Relaxed structures from a DFT study of a single Rh adatom on Rh(111) with Pd in a quarter of its top layer

They can include metastable forms and reference structures, such as a clean host or a free molecule. Learned potentials proposed many of the starting structures, and made any amorphous part.

A clean slab (Pd4Rh60, net moment 1.8 μB), relaxed in r2SCAN+rVV10 with the first 32 atoms held:
64
Lattice="10.7147 0 0 5.3573 9.2792 0 0 0 22.1" pbc="T T F"
Rh 1.34 0.773 2
Rh 4.018 0.773 2
Rh 6.697 0.773 2
Rh 9.376 0.773 2
Rh 2.679 3.093 2
Rh 5.358 3.093 2
Rh 8.036 3.093 2
Rh 10.715 3.093 2
Rh 4.018 5.413 2
Rh 6.697 5.413 2
Rh 9.376 5.413 2
Rh 12.054 5.413 2
Rh 5.358 7.733 2
Rh 8.036 7.733 2
Rh 10.715 7.733 2
Rh 13.394 7.733 2
Rh 2.679 1.547 4.187
Rh 5.358 1.547 4.187
Rh 8.036 1.547 4.187
Rh 10.715 1.547 4.187
Rh 4.018 3.866 4.187
Rh 6.697 3.866 4.187
Rh 9.376 3.866 4.187
Rh 12.054 3.866 4.187
Rh 5.358 6.186 4.187
Rh 8.036 6.186 4.187
Rh 10.715 6.186 4.187
Rh 13.394 6.186 4.187
Rh 6.697 8.506 4.187
Rh 9.376 8.506 4.187
Rh 12.054 8.506 4.187
Rh 14.733 8.506 4.187
Rh 4.018 2.32 6.338
Rh 6.697 2.325 6.334
Rh 9.376 2.32 6.338
Rh 12.054 2.325 6.334
Rh 5.363 4.637 6.334
Rh 8.031 4.637 6.334
Rh 10.72 4.637 6.334
Rh 13.389 4.637 6.334
Rh 6.697 6.959 6.338
Rh 9.376 6.965 6.334
Rh 12.054 6.959 6.338
Rh 14.733 6.965 6.334
Rh 8.041 9.276 6.334
Rh 10.71 9.276 6.334
Rh 13.398 9.276 6.334
Rh 16.067 9.276 6.334
Rh 4.018 0.773 8.495
Rh 9.376 0.773 8.495
Rh 2.679 3.093 8.495
Rh 5.358 3.093 8.495
Rh 8.036 3.093 8.495
Rh 10.715 3.093 8.495
Rh 6.697 5.413 8.495
Rh 12.054 5.413 8.495
Rh 5.357 7.733 8.495
Rh 8.036 7.733 8.495
Rh 10.715 7.733 8.495
Rh 13.394 7.733 8.495
Pd 1.34 0.773 8.616
Pd 6.697 0.773 8.616
Pd 4.018 5.413 8.616
Pd 9.376 5.413 8.616

A clean slab (Pd4Rh60), relaxed in PBEsol with the first 32 atoms held:
64
Lattice="10.692 0 0 5.346 9.2596 0 0 0 22.0534" pbc="T T F"
Rh 1.337 0.772 1.996
Rh 4.01 0.772 1.996
Rh 6.683 0.772 1.996
Rh 9.356 0.772 1.996
Rh 2.673 3.087 1.996
Rh 5.346 3.087 1.996
Rh 8.019 3.087 1.996
Rh 10.692 3.087 1.996
Rh 4.01 5.402 1.996
Rh 6.683 5.402 1.996
Rh 9.356 5.402 1.996
Rh 12.029 5.402 1.996
Rh 5.346 7.716 1.996
Rh 8.019 7.716 1.996
Rh 10.692 7.716 1.996
Rh 13.365 7.716 1.996
Rh 2.673 1.543 4.178
Rh 5.346 1.543 4.178
Rh 8.019 1.543 4.178
Rh 10.692 1.543 4.178
Rh 4.01 3.858 4.178
Rh 6.683 3.858 4.178
Rh 9.356 3.858 4.178
Rh 12.029 3.858 4.178
Rh 5.346 6.173 4.178
Rh 8.019 6.173 4.178
Rh 10.692 6.173 4.178
Rh 13.365 6.173 4.178
Rh 6.683 8.488 4.178
Rh 9.356 8.488 4.178
Rh 12.029 8.488 4.178
Rh 14.702 8.488 4.178
Rh 4.01 2.315 6.322
Rh 6.683 2.32 6.313
Rh 9.356 2.315 6.322
Rh 12.029 2.32 6.313
Rh 5.351 4.627 6.313
Rh 8.015 4.627 6.313
Rh 10.697 4.627 6.313
Rh 13.361 4.627 6.313
Rh 6.683 6.945 6.322
Rh 9.356 6.95 6.313
Rh 12.029 6.945 6.322
Rh 14.702 6.95 6.313
Rh 8.024 9.257 6.313
Rh 10.688 9.257 6.313
Rh 13.37 9.257 6.313
Rh 16.034 9.257 6.313
Rh 4.01 0.775 8.463
Rh 9.356 0.775 8.463
Rh 2.676 3.085 8.463
Rh 5.344 3.085 8.463
Rh 8.022 3.085 8.463
Rh 10.69 3.085 8.463
Rh 6.683 5.404 8.463
Rh 12.029 5.404 8.463
Rh 5.349 7.715 8.463
Rh 8.017 7.715 8.463
Rh 10.695 7.715 8.463
Rh 13.363 7.715 8.463
Pd 1.337 0.772 8.579
Pd 6.683 0.772 8.579
Pd 4.01 5.402 8.579
Pd 9.356 5.402 8.579

A clean slab (Pd4Rh60), relaxed in RPBE with the first 32 atoms held:
64
Lattice="10.9002 0 0 5.4501 9.4399 0 0 0 22.4828" pbc="T T F"
Rh 1.363 0.787 2.035
Rh 4.088 0.787 2.035
Rh 6.813 0.787 2.035
Rh 9.538 0.787 2.035
Rh 2.725 3.147 2.035
Rh 5.45 3.147 2.035
Rh 8.176 3.147 2.035
Rh 10.9 3.147 2.035
Rh 4.088 5.507 2.035
Rh 6.813 5.507 2.035
Rh 9.538 5.507 2.035
Rh 12.263 5.507 2.035
Rh 5.45 7.867 2.035
Rh 8.175 7.867 2.035
Rh 10.9 7.867 2.035
Rh 13.626 7.867 2.035
Rh 2.725 1.573 4.26
Rh 5.45 1.573 4.26
Rh 8.175 1.573 4.26
Rh 10.9 1.573 4.26
Rh 4.088 3.933 4.26
Rh 6.813 3.933 4.26
Rh 9.538 3.933 4.26
Rh 12.263 3.933 4.26
Rh 5.45 6.293 4.26
Rh 8.175 6.293 4.26
Rh 10.9 6.293 4.26
Rh 13.626 6.293 4.26
Rh 6.813 8.653 4.26
Rh 9.538 8.653 4.26
Rh 12.263 8.653 4.26
Rh 14.988 8.653 4.26
Rh 4.088 2.36 6.439
Rh 6.813 2.365 6.431
Rh 9.538 2.36 6.439
Rh 12.263 2.365 6.431
Rh 5.455 4.718 6.431
Rh 8.171 4.718 6.431
Rh 10.905 4.718 6.431
Rh 13.621 4.718 6.431
Rh 6.813 7.08 6.439
Rh 9.538 7.085 6.431
Rh 12.263 7.08 6.439
Rh 14.988 7.085 6.431
Rh 8.18 9.437 6.431
Rh 10.896 9.437 6.431
Rh 13.63 9.437 6.431
Rh 16.346 9.437 6.431
Rh 4.088 0.79 8.623
Rh 9.538 0.79 8.623
Rh 2.728 3.145 8.623
Rh 5.448 3.145 8.623
Rh 8.178 3.145 8.623
Rh 10.898 3.145 8.623
Rh 6.813 5.51 8.623
Rh 12.263 5.51 8.623
Rh 5.453 7.865 8.623
Rh 8.173 7.865 8.623
Rh 10.903 7.865 8.623
Rh 13.623 7.865 8.623
Pd 1.363 0.787 8.769
Pd 6.813 0.787 8.769
Pd 4.088 5.507 8.769
Pd 9.538 5.507 8.769
